Relaxed point defects in SiB3 (Imma)

Each is one defect in a periodic cell, named by the atoms that it adds and removes. Nearby atoms may have rearranged, and its site needn't be the most stable one. Unless it was free, the lattice is the bulk crystal's, which may come from another functional.

One Si vacancy (B96Si31, charge +2), loosely relaxed in r2SCAN:
127
Lattice="8.3643 0 6.2055 -8.3643 0 6.2055 0 -12.5546 0" pbc="T T T"
B -0.027 -11.618 1.677
B -0.029 -7.21 1.675
B 0.003 -5.396 1.668
B 0.001 -0.88 1.669
B -1.476 -12.55 2.13
B 1.477 -12.537 2.112
B -1.476 -6.279 2.128
B 1.477 -6.295 2.112
Si -1.906 -3.137 2.681
Si 1.954 -3.139 2.693
B 0.779 -11.336 3.11
B -0.962 -11.144 3.112
Si 4.167 -10.56 3.092
Si 4.17 -8.269 3.093
B -0.964 -7.686 3.11
B 0.773 -7.49 3.111
B -0.905 -4.865 3.081
B 0.94 -4.859 3.082
Si -4.194 -4.329 3.119
Si 4.201 -4.333 3.117
Si -4.194 -1.951 3.12
Si 4.19 -1.942 3.116
B -0.905 -1.409 3.082
B 0.939 -1.417 3.08
Si -1.946 -9.414 3.491
B 1.476 -6.256 4.084
B -1.478 -6.238 4.068
B -1.475 -0.035 4.068
B 1.478 -0.02 4.08
B -0.017 -11.682 4.539
B -0.022 -7.146 4.542
B 0.003 -5.332 4.497
B 0.005 -0.944 4.496
B -4.173 -11.685 4.786
B 4.184 -11.657 4.773
B 4.183 -7.173 4.772
B -4.176 -7.145 4.787
B 4.181 -5.353 4.808
B -4.181 -5.338 4.814
B -4.178 -0.938 4.813
B 4.182 -0.922 4.807
B -5.64 -6.255 5.238
B 5.648 -6.263 5.233
B -2.722 -6.249 5.245
B -5.638 -0.019 5.235
B -2.72 -0.026 5.246
B 5.649 -0.013 5.234
B 2.726 -6.261 5.251
B 2.728 -0.014 5.25
Si -6.101 -9.415 5.808
Si -2.271 -9.415 5.811
Si 6.12 -9.416 5.789
B 3.27 -11.155 6.192
B -5.101 -11.139 6.182
B -3.25 -11.148 6.196
B 5.123 -11.138 6.187
Si -8.351 -10.596 6.197
Si -0.04 -10.608 6.222
Si 2.264 -9.417 6.169
Si -0.054 -8.22 6.221
B -5.104 -7.693 6.186
B -3.252 -7.68 6.195
B 3.269 -7.676 6.191
B 5.122 -7.692 6.185
B -5.106 -4.864 6.221
B -3.252 -4.86 6.222
B 3.259 -4.86 6.215
B 5.112 -4.862 6.21
Si 0.01 -4.323 6.194
Si -0.003 -1.953 6.193
B -5.107 -1.413 6.218
B -3.253 -1.413 6.224
B 3.258 -1.416 6.213
B 5.111 -1.412 6.21
Si -6.106 -3.137 6.605
Si -2.254 -3.138 6.607
Si 2.256 -3.138 6.595
Si 6.116 -3.139 6.587
B -5.633 -12.527 7.155
B -2.717 -12.535 7.175
B 2.724 -12.547 7.169
B 5.646 -12.54 7.155
B -5.632 -6.303 7.157
B -2.716 -6.296 7.173
B 2.724 -6.283 7.169
B 5.645 -6.291 7.153
B -4.18 -11.609 7.609
B 4.194 -11.624 7.598
B -4.178 -7.22 7.609
B 4.195 -7.206 7.597
B -4.178 -5.409 7.626
B 4.189 -5.395 7.621
B -4.181 -0.866 7.627
B 4.187 -0.881 7.621
B 0.012 -11.633 7.918
B 0.013 -7.198 7.919
B 0.009 -5.4 7.885
B 0.005 -0.876 7.885
B -1.457 -12.533 8.341
B 1.472 -12.541 8.34
B -1.457 -6.295 8.339
B 1.474 -6.291 8.343
Si -1.927 -3.137 8.906
Si 1.934 -3.139 8.901
B -0.913 -11.136 9.317
B 0.94 -11.149 9.317
Si 4.176 -10.613 9.295
Si 4.163 -8.216 9.294
B -0.914 -7.695 9.316
B 0.94 -7.679 9.32
B -0.923 -4.864 9.288
B 0.936 -4.86 9.292
B -0.923 -1.414 9.289
B 0.935 -1.414 9.29
Si -1.906 -9.414 9.68
Si 1.937 -9.416 9.693
B -1.458 -6.26 10.264
B 1.472 -6.254 10.27
B -1.457 -0.014 10.265
B 1.473 -0.023 10.268
B 0.011 -11.687 10.719
B 0.007 -7.144 10.72
B 0.005 -5.343 10.693
B 0.006 -0.931 10.692
Si -0.001 -8.231 12.402
Si 0.017 -4.324 12.379
Si 0.008 -1.951 12.379

One Si vacancy (B96Si31, charge -2), loosely relaxed in r2SCAN:
127
Lattice="8.3643 0 6.2055 -8.3643 0 6.2055 0 -12.5546 0" pbc="T T T"
Si -0.001 -8.391 0.032
B 0 -11.719 1.6
B 0.002 -7.23 1.672
B 0.003 -5.424 1.67
B -0.002 -0.904 1.665
B -1.463 -12.551 2.098
B 1.461 -12.551 2.095
B -1.461 -6.307 2.119
B 1.465 -6.308 2.122
Si -1.938 -3.142 2.697
Si 1.939 -3.142 2.697
B -0.913 -11.131 3.016
B 0.913 -11.13 3.014
B -0.922 -7.685 3.104
B 0.921 -7.684 3.107
B -0.927 -4.867 3.066
B 0.929 -4.866 3.069
Si -4.182 -4.329 3.111
Si 4.194 -4.329 3.111
Si -4.195 -1.937 3.116
Si 4.184 -1.937 3.116
B -0.934 -1.419 3.081
B 0.933 -1.417 3.079
Si -1.933 -9.417 3.453
Si 1.934 -9.418 3.453
B -1.465 0 4.029
B 1.466 -0.002 4.028
B -1.458 -6.247 4.053
B 1.457 -6.248 4.056
B 0.002 -11.658 4.463
B -0.001 -7.138 4.515
B -0.001 -5.331 4.479
B 0 -0.906 4.466
B -4.195 -11.67 4.793
B 4.198 -11.671 4.793
B -4.162 -7.133 4.772
B 4.16 -7.132 4.771
B -4.175 -5.335 4.811
B 4.174 -5.335 4.81
B -4.173 -0.923 4.817
B 4.174 -0.923 4.817
B 2.717 -12.553 5.226
B -5.632 -6.265 5.242
B 5.632 -6.266 5.239
B -2.707 -6.238 5.227
B 2.707 -6.237 5.229
B -2.716 0.001 5.227
B -5.64 -0.017 5.265
B 5.641 -0.019 5.266
Si -2.244 -9.416 5.769
Si 2.246 -9.414 5.77
Si -6.204 -9.369 5.944
Si 6.204 -9.371 5.944
B -5.137 -11.104 6.2
B -3.266 -11.125 6.186
B 3.268 -11.126 6.184
B 5.137 -11.103 6.202
Si 0.005 -10.6 6.216
Si -0.005 -8.216 6.218
B -5.071 -7.72 6.167
B -3.232 -7.675 6.166
B 3.233 -7.676 6.167
B 5.072 -7.719 6.164
B -5.103 -4.869 6.22
B -3.242 -4.854 6.214
B 3.244 -4.855 6.215
B 5.106 -4.868 6.218
Si 0.006 -4.32 6.184
Si -0.007 -1.902 6.188
B -5.091 -1.414 6.222
B -3.228 -1.394 6.218
B 3.227 -1.395 6.217
B 5.089 -1.414 6.224
Si -6.101 -3.138 6.601
Si -2.231 -3.129 6.593
Si 2.234 -3.129 6.594
Si 6.1 -3.14 6.6
B -5.633 -12.535 7.155
B -2.711 -12.514 7.174
B 2.71 -12.513 7.172
B 5.632 -12.538 7.158
B -5.626 -6.311 7.16
B -2.702 -6.291 7.16
B 2.706 -6.29 7.161
B 5.63 -6.313 7.156
B -4.183 -11.609 7.596
B 4.181 -11.61 7.596
B -4.156 -7.214 7.578
B 4.16 -7.214 7.578
B -4.168 -5.408 7.617
B 4.173 -5.408 7.616
B -4.166 -0.862 7.621
B 4.162 -0.863 7.622
B 0.002 -7.223 7.931
B 0.003 -5.41 7.89
B -0.001 -0.841 7.909
B -0.001 -11.59 7.969
B -1.457 -6.302 8.347
B 1.46 -6.304 8.349
B -1.463 -12.514 8.373
B 1.461 -12.516 8.371
Si -1.929 -3.144 8.898
Si 1.931 -3.144 8.899
Si -4.144 -10.593 9.299
Si 4.155 -10.593 9.298
Si -4.166 -8.22 9.284
Si 4.158 -8.22 9.284
B -0.923 -7.696 9.347
B 0.924 -7.695 9.348
B -0.927 -4.872 9.293
B 0.93 -4.87 9.295
B -0.934 -1.42 9.292
B 0.932 -1.419 9.29
B -0.913 -11.142 9.422
B 0.916 -11.141 9.419
Si -1.912 -9.41 9.83
Si 1.914 -9.411 9.829
B -1.461 -6.264 10.282
B 1.461 -6.265 10.284
B -1.458 -0.043 10.314
B 1.459 -0.043 10.314
B 0 -5.355 10.697
B 0.001 -0.978 10.704
B 0.002 -11.786 10.819
B -0.002 -7.164 10.78
Si 0.007 -4.36 12.39
Si -0.006 -1.988 12.393

One Si vacancy (B96Si31, charge +1, atomic moments summing to 0.4 μB), loosely relaxed in r2SCAN:
127
Lattice="8.3643 0 6.2055 -8.3643 0 6.2055 0 -12.5546 0" pbc="T T T"
B -0.022 -11.601 1.702
B -0.025 -7.225 1.697
B 0.004 -5.411 1.675
B 0.003 -0.863 1.676
B -1.476 -12.537 2.137
B 1.472 -12.514 2.136
B -1.476 -6.29 2.133
B 1.472 -6.314 2.133
Si -1.914 -3.138 2.684
Si 1.944 -3.138 2.7
B 0.797 -11.262 3.143
B -0.961 -11.139 3.129
B -0.966 -7.691 3.125
B 0.787 -7.554 3.141
B -0.914 -4.867 3.081
B 0.937 -4.869 3.084
Si -4.19 -4.334 3.116
Si 4.202 -4.332 3.117
Si -4.189 -1.947 3.118
Si 4.191 -1.943 3.117
B -0.914 -1.406 3.082
B 0.936 -1.405 3.083
Si -1.954 -9.415 3.515
B 1.469 -6.266 4.082
B -1.481 -6.238 4.069
B -1.479 -0.036 4.07
B 1.47 -0.008 4.079
B -0.001 -5.336 4.497
B 0 -0.939 4.497
B -0.03 -11.689 4.554
B -0.035 -7.14 4.555
B -4.177 -11.687 4.784
B 4.192 -11.666 4.762
B 4.19 -7.164 4.76
B -4.181 -7.143 4.784
B -4.185 -5.337 4.818
B 4.185 -5.35 4.807
B -4.183 -0.939 4.818
B 4.187 -0.926 4.808
B -5.641 -6.255 5.244
B 2.729 -6.262 5.24
B 5.65 -6.262 5.232
B -2.726 -6.248 5.244
B -5.64 -0.019 5.241
B -2.724 -0.028 5.245
B 2.731 -0.014 5.24
B 5.652 -0.015 5.234
Si -6.101 -9.414 5.807
Si -2.263 -9.415 5.811
Si 6.122 -9.416 5.774
Si 2.226 -9.416 5.884
B -5.1 -11.139 6.188
B -3.251 -11.146 6.192
B 3.261 -11.142 6.161
B 5.119 -11.135 6.178
Si -8.353 -10.599 6.209
Si -0.02 -10.609 6.228
Si -0.032 -8.224 6.226
Si 8.362 -8.231 6.206
B -5.103 -7.693 6.19
B -3.253 -7.683 6.19
B 3.259 -7.69 6.159
B 5.116 -7.695 6.174
B -5.109 -4.866 6.229
B -3.254 -4.86 6.225
B 3.259 -4.866 6.213
B 5.112 -4.866 6.212
Si 0.011 -4.325 6.194
Si -0.003 -1.951 6.194
B -5.111 -1.41 6.227
B -3.255 -1.412 6.228
B 3.258 -1.411 6.213
B 5.112 -1.409 6.214
Si -6.11 -3.137 6.611
Si -2.254 -3.138 6.609
Si 2.258 -3.138 6.596
Si 6.114 -3.14 6.594
B -5.635 -12.519 7.17
B -2.715 -12.533 7.175
B 2.722 -12.533 7.159
B 5.642 -12.529 7.158
B -5.633 -6.309 7.17
B -2.714 -6.298 7.172
B 2.721 -6.299 7.158
B 5.641 -6.303 7.156
B -4.174 -11.606 7.609
B 4.181 -11.607 7.584
B -4.172 -7.223 7.609
B 4.181 -7.224 7.583
B -4.177 -5.412 7.629
B 4.183 -5.41 7.619
B -4.181 -0.862 7.631
B 4.182 -0.867 7.62
B 0.013 -11.624 7.923
B 0.014 -7.208 7.923
B 0.01 -5.405 7.886
B 0.006 -0.871 7.887
B -1.454 -12.53 8.346
B 1.473 -12.537 8.337
B -1.453 -6.299 8.343
B 1.474 -6.297 8.338
Si -1.923 -3.137 8.905
Si 1.94 -3.139 8.9
B -0.905 -11.136 9.327
B 0.943 -11.148 9.323
Si -4.176 -10.552 9.29
Si 4.168 -10.608 9.289
Si -4.175 -8.277 9.29
Si 4.155 -8.222 9.289
B -0.906 -7.696 9.325
B 0.942 -7.681 9.325
B -0.92 -4.865 9.288
B 0.941 -4.862 9.288
B -0.92 -1.412 9.291
B 0.939 -1.413 9.287
Si -1.901 -9.414 9.674
Si 1.933 -9.417 9.71
B -1.454 -6.258 10.268
B 1.475 -6.252 10.272
B -1.452 -0.016 10.27
B 1.476 -0.026 10.27
B 0.017 -11.691 10.727
B 0.013 -7.139 10.726
B 0.01 -5.339 10.693
B 0.011 -0.935 10.694
Si 0.016 -4.328 12.388
Si 0.008 -1.945 12.389

One Si vacancy (B96Si31, charge -1, atomic moments summing to 0.5 μB), loosely relaxed in r2SCAN:
127
Lattice="8.3643 0 6.2055 -8.3643 0 6.2055 0 -12.5546 0" pbc="T T T"
Si 0.001 -8.4 0.03
B 0.001 -7.238 1.673
B 0.002 -5.426 1.67
B -0.001 -0.903 1.671
B -0.001 -11.734 1.758
B -1.472 -12.545 2.122
B 1.47 -12.546 2.12
B -1.461 -6.309 2.117
B 1.464 -6.311 2.12
Si -1.94 -3.145 2.699
Si 1.94 -3.146 2.699
B -0.93 -11.123 3.08
B 0.93 -11.122 3.078
B -0.923 -7.685 3.106
B 0.922 -7.684 3.108
B -0.927 -4.87 3.066
B 0.929 -4.869 3.069
Si -4.18 -4.332 3.111
Si 4.191 -4.332 3.111
Si -4.195 -1.94 3.117
Si 4.185 -1.94 3.117
B -0.936 -1.422 3.089
B 0.936 -1.421 3.087
Si -1.939 -9.405 3.475
Si 1.939 -9.407 3.475
B -1.459 -6.249 4.053
B 1.458 -6.25 4.056
B -1.468 -0.008 4.055
B 1.469 -0.01 4.053
B 0.002 -11.667 4.5
B -0.002 -7.138 4.515
B -0.001 -5.333 4.478
B 0.001 -0.911 4.476
B -4.197 -11.668 4.792
B 4.201 -11.668 4.792
B -4.165 -7.134 4.772
B 4.162 -7.134 4.771
B -4.177 -5.336 4.809
B 4.176 -5.337 4.809
B -4.183 -0.921 4.816
B 4.185 -0.922 4.816
B -5.634 -6.264 5.24
B 5.634 -6.266 5.238
B -2.708 -6.241 5.227
B 2.708 -6.24 5.229
B -2.727 -0.002 5.236
B 2.728 -0.001 5.234
B -5.647 -0.009 5.261
B 5.648 -0.011 5.263
Si -2.248 -9.414 5.787
Si 2.249 -9.413 5.788
Si -6.193 -9.37 5.929
Si 6.194 -9.373 5.932
B -5.139 -11.101 6.197
B -3.271 -11.124 6.188
B 3.272 -11.125 6.186
B 5.139 -11.101 6.2
Si 0.005 -10.586 6.217
Si -0.005 -8.207 6.219
B -5.075 -7.716 6.167
B -3.237 -7.674 6.169
B 3.237 -7.676 6.17
B 5.076 -7.715 6.164
B -5.104 -4.868 6.217
B -3.243 -4.856 6.212
B 3.246 -4.857 6.213
B 5.107 -4.867 6.214
Si 0.006 -4.328 6.185
Si -0.003 -1.925 6.187
B -5.103 -1.409 6.222
B -3.247 -1.398 6.221
B 3.246 -1.399 6.219
B 5.102 -1.409 6.225
Si -6.104 -3.138 6.6
Si -2.244 -3.129 6.594
Si 2.246 -3.128 6.596
Si 6.105 -3.139 6.599
B -5.641 -12.525 7.156
B -2.724 -12.516 7.169
B 2.721 -12.515 7.167
B 5.639 -12.528 7.159
B -5.63 -6.309 7.158
B -2.705 -6.291 7.16
B 2.708 -6.29 7.162
B 5.633 -6.311 7.155
B -4.189 -11.606 7.597
B 4.187 -11.607 7.597
B -4.161 -7.211 7.577
B 4.165 -7.211 7.577
B -4.171 -5.406 7.615
B 4.176 -5.406 7.614
B -4.179 -0.859 7.625
B 4.175 -0.86 7.625
B -0.001 -11.595 7.938
B 0.002 -7.22 7.93
B 0.002 -5.41 7.891
B -0.001 -0.843 7.893
B 1.465 -12.521 8.348
B -1.458 -6.301 8.346
B 1.461 -6.303 8.348
B -1.467 -12.519 8.35
Si -1.933 -3.148 8.895
Si 1.934 -3.149 8.893
Si -4.153 -10.589 9.298
Si 4.162 -10.589 9.298
Si -4.167 -8.214 9.28
Si 4.159 -8.214 9.28
B -0.923 -7.694 9.342
B 0.924 -7.693 9.344
B -0.927 -4.872 9.294
B 0.93 -4.872 9.296
B -0.936 -1.424 9.278
B 0.935 -1.424 9.276
B -0.929 -11.128 9.367
B 0.931 -11.128 9.365
Si -1.918 -9.405 9.815
Si 1.919 -9.406 9.816
B -1.46 -6.266 10.282
B 1.46 -6.267 10.284
B -1.468 -0.041 10.287
B 1.469 -0.042 10.285
B 0.002 -11.807 10.672
B 0 -5.356 10.697
B 0.001 -0.981 10.692
B -0.001 -7.171 10.777
Si 0.007 -4.362 12.391
Si -0.005 -1.989 12.391

One B vacancy (B95Si32, charge +1), loosely relaxed in r2SCAN:
127
Lattice="8.3643 0 6.2055 -8.3643 0 6.2055 0 -12.5546 0" pbc="T T T"
Si -0.007 -8.222 0.022
B -0.001 -11.647 1.662
B 0 -7.217 1.716
B 0.001 -5.409 1.675
B 0.002 -0.879 1.661
B -1.465 -6.299 2.13
B 1.465 -6.301 2.133
B -1.442 -12.527 2.157
B 1.441 -12.527 2.157
Si -1.955 -3.156 2.648
Si 1.955 -3.159 2.653
B -0.909 -1.478 3.041
B 0.909 -1.476 3.04
B -0.881 -11.106 3.058
B 0.883 -11.106 3.056
Si -4.121 -10.595 3.1
Si 4.132 -10.594 3.101
B -0.931 -7.686 3.124
B 0.926 -7.684 3.127
B -0.931 -4.856 3.068
B 0.929 -4.855 3.07
Si -4.18 -4.335 3.115
Si 4.189 -4.335 3.115
Si -4.154 -1.946 3.123
Si 4.142 -1.945 3.123
Si -1.888 -9.43 3.499
Si 1.886 -9.431 3.491
B -1.469 -6.238 4.054
B 1.464 -6.241 4.057
B -1.276 -0.06 4.127
B 1.276 -0.062 4.131
B -0.004 -7.105 4.505
B -0.002 -5.317 4.479
B 0.001 -1.157 4.458
B -4.107 -11.672 4.795
B 4.108 -11.672 4.796
B 4.17 -7.151 4.777
B -4.176 -7.15 4.777
B -4.177 -5.345 4.81
B 4.173 -5.346 4.809
B -4.1 -0.917 4.813
B 4.098 -0.916 4.814
B -5.64 -6.26 5.24
B -2.715 -6.25 5.233
B 5.636 -6.263 5.237
B 2.711 -6.249 5.235
B -5.595 -0.011 5.219
B 5.595 -0.013 5.22
B -2.607 -12.544 5.313
B 2.607 -12.541 5.313
Si -6.101 -9.425 5.802
Si -2.236 -9.424 5.812
Si 2.232 -9.422 5.823
Si 6.1 -9.427 5.802
B -5.08 -11.139 6.191
B -3.229 -11.131 6.226
B 3.23 -11.131 6.227
B 5.081 -11.138 6.194
Si -0.006 -8.074 6.224
B -5.107 -7.696 6.183
B -3.246 -7.677 6.178
B 3.242 -7.678 6.181
B 5.103 -7.696 6.181
B -5.102 -4.871 6.212
B -3.252 -4.862 6.22
B 3.252 -4.863 6.222
B 5.102 -4.871 6.209
Si 0.003 -4.357 6.206
Si -0.005 -2.006 6.193
B -5.073 -1.405 6.212
B -3.216 -1.411 6.243
B 3.213 -1.412 6.241
B 5.069 -1.404 6.213
Si 0.007 -10.389 6.359
Si -2.246 -3.152 6.626
Si -6.09 -3.137 6.56
Si 2.244 -3.15 6.625
Si 6.089 -3.138 6.56
B -5.619 -12.526 7.19
B -2.706 -12.535 7.191
B 2.705 -12.533 7.191
B 5.617 -12.53 7.19
B -5.641 -6.301 7.166
B -2.715 -6.298 7.17
B 2.715 -6.296 7.172
B 5.641 -6.303 7.163
B -4.17 -11.617 7.615
B 4.17 -11.618 7.615
B -4.177 -7.218 7.59
B 4.177 -7.218 7.589
B -4.179 -5.411 7.622
B 4.181 -5.411 7.621
B -4.17 -0.87 7.634
B 4.166 -0.871 7.634
B -0.001 -11.691 7.894
B 0.001 -5.402 7.904
B -0.002 -0.899 7.878
B 0 -7.187 7.962
B 1.462 -12.55 8.348
B -1.465 -12.549 8.348
B -1.467 -6.292 8.358
B 1.467 -6.293 8.36
Si -1.941 -3.142 8.923
Si 1.94 -3.143 8.924
B -0.937 -11.127 9.29
B 0.935 -11.126 9.287
Si -4.177 -8.224 9.287
Si 4.166 -8.222 9.287
B -0.935 -7.691 9.34
B 0.932 -7.69 9.342
B -0.93 -4.861 9.305
B 0.93 -4.86 9.308
B -0.932 -1.422 9.292
B 0.928 -1.422 9.29
Si -1.939 -9.413 9.703
Si 1.938 -9.415 9.702
B -1.468 -6.257 10.28
B 1.464 -6.258 10.283
B -1.483 -0.017 10.257
B 1.481 -0.02 10.257
B 0 -11.674 10.697
B -0.003 -7.149 10.741
B -0.002 -5.347 10.705
B -0.003 -0.914 10.685
Si 0.005 -10.599 12.395
Si 0.004 -4.329 12.39
Si -0.001 -1.942 12.379

One B vacancy (B95Si32, charge +3), loosely relaxed in r2SCAN:
127
Lattice="8.3643 0 6.2055 -8.3643 0 6.2055 0 -12.5546 0" pbc="T T T"
Si -0.007 -8.213 0.031
B 0.003 -0.878 1.623
B 0.002 -11.644 1.669
B -0.001 -7.217 1.727
B 0.001 -5.414 1.686
B -1.467 -6.303 2.142
B 1.467 -6.306 2.143
B -1.451 0.001 2.095
B 1.452 0 2.101
Si -1.96 -3.172 2.674
Si 1.963 -3.174 2.68
B -0.925 -1.45 2.998
B 0.927 -1.455 3.001
B -0.923 -11.159 3.064
B 0.919 -11.163 3.069
Si -4.152 -10.597 3.09
Si 4.149 -10.599 3.09
B -0.926 -7.69 3.136
B 0.922 -7.689 3.138
B -0.93 -4.861 3.076
B 0.93 -4.859 3.078
Si -4.196 -4.341 3.128
Si 4.199 -4.339 3.125
Si -4.189 -1.952 3.109
Si 4.18 -1.952 3.109
Si -1.869 -9.434 3.533
Si 1.861 -9.438 3.541
B -1.448 -0.092 4.003
B 1.454 -0.096 4.001
B -1.471 -6.238 4.064
B 1.467 -6.241 4.066
B -0.003 -1.177 4.419
B -0.004 -7.098 4.512
B -0.001 -5.318 4.486
B -4.125 -11.671 4.781
B 4.122 -11.671 4.783
B 4.176 -7.15 4.788
B -4.179 -7.149 4.789
B -4.186 -5.345 4.824
B 4.183 -5.343 4.823
B -4.121 -0.929 4.802
B 4.12 -0.929 4.801
B -2.716 -6.25 5.243
B 2.714 -6.249 5.245
B -5.606 -0.012 5.216
B 5.603 -0.013 5.216
B -5.643 -6.263 5.252
B 5.643 -6.263 5.25
B -2.642 0 5.293
B 2.641 -0.004 5.296
Si -6.102 -9.422 5.81
Si -2.233 -9.426 5.839
Si 2.232 -9.424 5.836
Si 6.101 -9.424 5.813
B -5.083 -11.135 6.182
B -3.237 -11.134 6.211
B 3.235 -11.135 6.212
B 5.081 -11.133 6.185
Si -0.016 -8.042 6.232
B -5.109 -7.698 6.194
B -3.247 -7.679 6.189
B 3.246 -7.678 6.192
B 5.106 -7.696 6.193
B -5.107 -4.873 6.229
B -3.256 -4.862 6.227
B 3.258 -4.863 6.229
B 5.105 -4.873 6.23
Si 0.005 -4.347 6.197
Si -0.007 -1.978 6.213
B -5.079 -1.411 6.207
B -3.224 -1.414 6.232
B 3.224 -1.418 6.231
B 5.077 -1.411 6.207
Si 0.009 -10.3 6.481
Si -6.098 -3.131 6.573
Si -2.253 -3.147 6.619
Si 2.249 -3.147 6.615
Si 6.105 -3.129 6.573
B -5.615 -12.53 7.154
B -2.707 -12.535 7.178
B 2.704 -12.535 7.178
B 5.613 -12.532 7.152
B -5.643 -6.304 7.177
B -2.715 -6.296 7.176
B 2.714 -6.292 7.178
B 5.644 -6.304 7.176
B -4.173 -11.619 7.602
B 4.17 -11.621 7.603
B -4.18 -7.215 7.597
B 4.18 -7.216 7.597
B -4.182 -5.412 7.632
B 4.183 -5.411 7.635
B -4.169 -0.871 7.624
B 4.166 -0.873 7.623
B -0.001 -11.68 7.909
B 0.001 -5.385 7.913
B -0.003 -0.878 7.878
B -0.001 -7.168 7.973
B -1.469 -12.541 8.346
B 1.465 -12.545 8.345
B -1.469 -6.279 8.364
B 1.469 -6.284 8.364
Si -1.931 -3.134 8.908
Si 1.926 -3.136 8.909
B -0.938 -11.126 9.3
B 0.938 -11.127 9.297
Si -4.171 -8.209 9.297
Si 4.166 -8.212 9.295
B -0.933 -7.679 9.343
B 0.933 -7.68 9.345
B -0.931 -4.854 9.316
B 0.928 -4.855 9.317
B -0.933 -1.415 9.285
B 0.926 -1.416 9.284
Si -1.933 -9.413 9.719
Si 1.93 -9.416 9.716
B -1.466 -6.25 10.291
B 1.465 -6.255 10.292
B -1.481 -0.016 10.255
B 1.479 -0.021 10.255
B 0.001 -11.674 10.706
B -0.004 -7.146 10.746
B -0.001 -5.344 10.71
B -0.003 -0.916 10.677
Si 0.008 -10.582 12.398
Si 0.008 -4.341 12.398
Si 0.002 -1.956 12.355

One B vacancy (B95Si32, charge -1), loosely relaxed in r2SCAN:
127
Lattice="8.3643 0 6.2055 -8.3643 0 6.2055 0 -12.5546 0" pbc="T T T"
Si 0.003 -10.584 0.027
Si -0.005 -8.204 0.022
B 0.001 -7.212 1.732
B 0.002 -5.399 1.694
B -0.002 -0.821 1.738
B -0.002 -11.561 1.811
B -1.458 -6.292 2.15
B -1.464 -12.495 2.209
B 1.461 -12.496 2.208
B 1.459 -6.293 2.152
Si -1.934 -3.136 2.713
Si 1.933 -3.137 2.713
Si -4.142 -10.583 3.106
Si 4.151 -10.579 3.105
B -0.924 -7.685 3.145
B 0.924 -7.684 3.147
B -0.928 -4.862 3.098
B 0.928 -4.861 3.1
Si -4.172 -4.327 3.122
Si 4.182 -4.326 3.121
Si -4.179 -1.932 3.131
Si 4.167 -1.934 3.131
B -0.939 -1.41 3.12
B 0.937 -1.409 3.118
B -0.942 -11.11 3.243
B 0.941 -11.108 3.239
Si -1.942 -9.383 3.61
Si 1.941 -9.385 3.613
B -1.464 -6.256 4.082
B 1.462 -6.257 4.084
B -1.486 -0.051 4.122
B 1.485 -0.052 4.12
B -0.002 -5.352 4.498
B 0 -1.014 4.528
B -0.002 -7.156 4.577
B -4.179 -11.661 4.806
B 4.18 -11.661 4.804
B -4.211 -7.125 4.778
B 4.207 -7.124 4.778
B -4.194 -5.328 4.82
B 4.191 -5.327 4.819
B -4.209 -0.918 4.831
B 4.209 -0.918 4.83
B -5.658 -12.54 5.232
B 5.657 -12.541 5.233
Si 0.002 -11.591 5.161
B -2.735 -6.258 5.244
B 2.733 -6.257 5.246
B -5.662 -6.23 5.24
B 5.659 -6.231 5.237
B -2.747 -0.022 5.283
B 2.746 -0.021 5.28
Si -6.132 -9.406 5.778
Si 6.131 -9.408 5.776
Si -2.188 -9.358 5.927
Si 2.185 -9.357 5.93
B -5.111 -11.116 6.199
B -3.243 -11.099 6.214
B 3.24 -11.1 6.21
B 5.109 -11.115 6.199
Si -0.003 -8.365 6.24
B -5.137 -7.671 6.176
B -3.299 -7.702 6.173
B 3.299 -7.703 6.175
B 5.136 -7.669 6.173
B -3.262 -4.862 6.225
B 3.261 -4.863 6.227
B -5.123 -4.848 6.225
B 5.123 -4.846 6.222
Si 0.006 -4.379 6.197
Si -0.006 -2.044 6.202
Si 8.358 -1.883 6.207
B -5.154 -1.384 6.234
B -3.298 -1.413 6.24
B 3.295 -1.413 6.237
B 5.151 -1.382 6.235
Si -6.137 -3.121 6.609
Si -2.275 -3.134 6.608
Si 2.273 -3.133 6.612
Si 6.134 -3.121 6.607
B -5.664 -12.497 7.197
B -2.748 -12.537 7.168
B 2.744 -12.535 7.166
B 5.661 -12.498 7.198
B -5.663 -6.282 7.17
B -2.737 -6.305 7.165
B 2.738 -6.304 7.167
B 5.664 -6.283 7.168
B -4.192 -11.599 7.611
B 4.188 -11.599 7.61
B -4.208 -7.205 7.585
B 4.209 -7.205 7.584
B -4.194 -5.4 7.625
B 4.197 -5.4 7.624
B -4.216 -0.854 7.64
B 4.21 -0.854 7.639
B -0.001 -11.76 7.78
B 0.001 -7.224 7.891
B 0.002 -5.421 7.888
B -0.002 -0.94 7.878
B -1.465 -6.301 8.333
B 1.465 -6.302 8.336
B -1.469 -0.008 8.303
B 1.466 -0.009 8.302
Si -1.948 -3.14 8.912
Si 1.946 -3.141 8.913
B -0.918 -11.12 9.205
B 0.916 -11.12 9.202
Si -4.193 -8.209 9.288
Si 4.182 -8.206 9.288
B -0.924 -7.678 9.321
B 0.921 -7.676 9.323
B -0.929 -4.861 9.281
B 0.928 -4.86 9.283
B -0.937 -1.421 9.298
B 0.934 -1.42 9.297
Si -1.933 -9.41 9.662
Si 1.931 -9.411 9.663
B -1.463 -12.543 10.231
B 1.462 -12.545 10.23
B -1.459 -6.239 10.268
B 1.456 -6.24 10.271
B 0 -11.642 10.662
B -0.002 -7.129 10.73
B -0.002 -5.321 10.693
B -0.001 -0.892 10.678
Si 0.005 -4.308 12.399
